Relaxed structures: In(101) on CaTiO3(001) (orthorhombic perovskite structure)

The metal film is strained to fit the substrate, and the learned potential PET-MAD placed it. DFT then relaxed the substrate's upper half and the film's two nearest planes, with the rest of the film rigid.

The strained film alone (52 In atoms), relaxed in r2SCAN+rVV10:
52
Lattice="5.4347 0 0 0 22.8233 0 0 0 31.6648" pbc="T T F"
In 0.257 5.209 18.02
In 2.402 0.058 18.131
In 5.317 1.778 18.096
In 2.811 3.515 18.107
In 3.222 7.177 18.088
In 0.662 8.903 18.12
In 3.562 10.635 18.084
In 1.056 12.404 18.123
In 3.962 14.114 18.057
In 4.428 17.63 18.085
In 1.943 19.391 18.134
In 4.881 21.129 18.073
In 1.491 15.895 18.15
In 4.28 0.338 20.719
In 1.758 2.096 20.704
In 4.686 3.863 20.726
In 2.176 5.64 20.676
In 5.113 7.341 20.678
In 2.615 9.127 20.709
In 0.094 10.883 20.712
In 3.024 12.633 20.697
In 0.498 14.379 20.709
In 3.444 16.138 20.707
In 0.931 17.897 20.714
In 3.864 19.652 20.709
In 1.346 21.411 20.702
In 0.687 0.524 23.246
In 3.613 2.28 23.246
In 1.105 4.035 23.246
In 4.031 5.791 23.246
In 1.523 7.547 23.246
In 4.449 9.302 23.246
In 1.941 11.058 23.246
In 4.867 12.814 23.246
In 2.359 14.569 23.246
In 5.285 16.325 23.246
In 2.777 18.081 23.246
In 0.269 19.836 23.246
In 3.195 21.592 23.246
In 2.607 0.695 25.945
In 0.099 2.45 25.945
In 3.025 4.206 25.945
In 0.517 5.962 25.945
In 3.443 7.717 25.945
In 0.935 9.473 25.945
In 3.861 11.229 25.945
In 1.353 12.984 25.945
In 4.279 14.74 25.945
In 1.771 16.495 25.945
In 4.697 18.251 25.945
In 2.189 20.007 25.945
In 5.115 21.762 25.945

The substrate's slab alone (24 Ca, 72 O and 24 Ti atoms), relaxed in r2SCAN+rVV10:
120
Lattice="5.4347 0 0 0 22.8233 0 0 0 31.6648" pbc="T T F"
O 4.517 0.058 5.5
O 4.517 3.744 5.5
O 4.517 7.666 5.5
O 4.517 11.352 5.5
O 4.517 15.273 5.5
O 4.517 18.96 5.5
O 2.549 5.705 5.98
O 2.549 13.313 5.98
O 2.549 20.921 5.98
Ca 0.188 5.705 6.199
Ca 0.188 13.313 6.199
Ca 0.188 20.921 6.199
Ca 0.227 1.901 6.401
O 2.591 1.901 6.447
Ti 3.031 3.855 6.432
Ti 3.031 7.555 6.432
Ca 0.227 9.509 6.401
O 2.591 9.509 6.447
Ti 3.031 11.463 6.432
Ti 3.031 15.163 6.432
Ca 0.227 17.117 6.401
O 2.591 17.116 6.447
Ti 3.031 19.07 6.432
Ti 3.031 22.77 6.432
O 1.121 3.99 7.495
O 1.121 7.42 7.495
O 1.121 11.598 7.495
O 1.121 15.028 7.495
O 1.121 19.206 7.495
O 1.121 22.636 7.495
O 3.794 4.058 8.058
O 3.794 7.353 8.058
O 3.794 11.665 8.058
O 3.794 14.96 8.058
O 3.794 19.273 8.058
O 3.794 22.568 8.058
O 5.297 1.901 8.684
O 5.297 9.509 8.684
O 5.297 17.117 8.684
Ti 0.14 0.014 9.054
Ca 2.972 1.901 9.133
Ti 0.14 3.789 9.054
Ca 2.568 5.705 9.132
Ti 0.14 7.622 9.054
Ca 2.972 9.509 9.133
Ti 0.14 11.397 9.054
Ca 2.568 13.313 9.132
Ti 0.14 15.229 9.054
Ca 2.972 17.117 9.133
Ti 0.14 19.005 9.054
Ca 2.568 20.921 9.132
O 0.127 5.705 9.452
O 0.127 13.313 9.452
O 0.127 20.921 9.452
O 1.579 0.308 10.22
O 1.579 3.496 10.22
O 1.579 7.916 10.22
O 1.579 11.104 10.22
O 1.579 15.524 10.22
O 1.579 18.712 10.22
O 4.305 0.302 10.692
O 4.305 3.501 10.691
O 4.305 7.91 10.692
O 4.305 11.109 10.691
O 4.305 15.517 10.692
O 4.305 18.717 10.691
O 2.836 5.706 11.432
O 2.836 13.313 11.432
O 2.836 20.921 11.432
Ti 2.855 0.012 11.841
Ca 0.255 1.901 11.76
Ti 2.855 3.791 11.841
Ca 5.289 5.705 11.75
Ti 2.855 7.62 11.841
Ca 0.255 9.509 11.76
Ti 2.855 11.399 11.841
Ca 5.289 13.313 11.75
Ti 2.855 15.228 11.841
Ca 0.255 17.117 11.76
Ti 2.855 19.007 11.841
Ca 5.289 20.921 11.75
O 2.576 1.902 12.206
O 2.576 9.509 12.206
O 2.576 17.117 12.206
O 1.071 4.057 12.833
O 1.07 7.354 12.833
O 1.071 11.665 12.833
O 1.07 14.961 12.833
O 1.071 19.273 12.833
O 1.07 22.569 12.833
O 3.827 3.993 13.403
O 3.827 7.418 13.403
O 3.827 11.601 13.403
O 3.827 15.026 13.403
O 3.827 19.208 13.403
O 3.827 22.634 13.403
O 5.302 1.902 14.44
O 5.302 9.509 14.44
O 5.302 17.117 14.44
Ca 2.937 1.901 14.491
Ti 0.307 3.856 14.458
Ti 0.307 7.555 14.458
Ca 2.937 9.509 14.491
Ti 0.307 11.464 14.458
Ti 0.307 15.163 14.458
Ca 2.937 17.117 14.491
Ti 0.307 19.071 14.458
Ti 0.307 22.771 14.458
Ca 2.9 5.705 14.703
Ca 2.9 13.313 14.703
Ca 2.9 20.921 14.703
O 5.261 5.705 14.914
O 5.261 13.313 14.914
O 5.261 20.921 14.914
O 1.791 0.06 15.393
O 1.791 3.743 15.393
O 1.791 7.668 15.393
O 1.791 11.351 15.393
O 1.791 15.275 15.393
O 1.791 18.959 15.393

The strained film alone (52 In atoms), relaxed in r2SCAN+rVV10:
52
Lattice="5.4347 0 0 0 22.8233 0 0 0 31.6648" pbc="T T F"
In 2.35 0.333 17.776
In 5.276 2.089 17.776
In 2.768 3.844 17.776
In 0.26 5.6 17.776
In 3.186 7.355 17.776
In 0.678 9.111 17.776
In 3.604 10.867 17.776
In 1.096 12.622 17.776
In 4.022 14.378 17.776
In 1.514 16.134 17.776
In 4.44 17.889 17.776
In 1.932 19.645 17.776
In 4.858 21.401 17.776
In 4.309 0.576 20.422
In 1.801 2.332 20.422
In 4.727 4.087 20.422
In 2.219 5.843 20.422
In 5.145 7.599 20.422
In 2.637 9.354 20.422
In 0.128 11.11 20.422
In 3.055 12.866 20.422
In 0.546 14.621 20.422
In 3.473 16.377 20.422
In 0.965 18.133 20.422
In 3.891 19.888 20.422
In 1.383 21.644 20.422
In 0.771 0.786 22.973
In 3.697 2.541 22.973
In 1.189 4.297 22.973
In 4.115 6.052 22.973
In 1.607 7.808 22.973
In 4.534 9.564 22.973
In 2.025 11.319 22.973
In 4.952 13.075 22.973
In 2.443 14.831 22.973
In 5.37 16.586 22.973
In 2.861 18.342 22.973
In 0.353 20.098 22.973
In 3.279 21.853 22.973
In 2.691 0.956 25.672
In 0.183 2.712 25.672
In 3.109 4.467 25.672
In 0.601 6.223 25.672
In 3.527 7.979 25.672
In 1.019 9.734 25.672
In 3.945 11.49 25.672
In 1.437 13.246 25.672
In 4.363 15.001 25.672
In 1.855 16.757 25.672
In 4.781 18.512 25.672
In 2.273 20.268 25.672
In 5.199 22.024 25.672
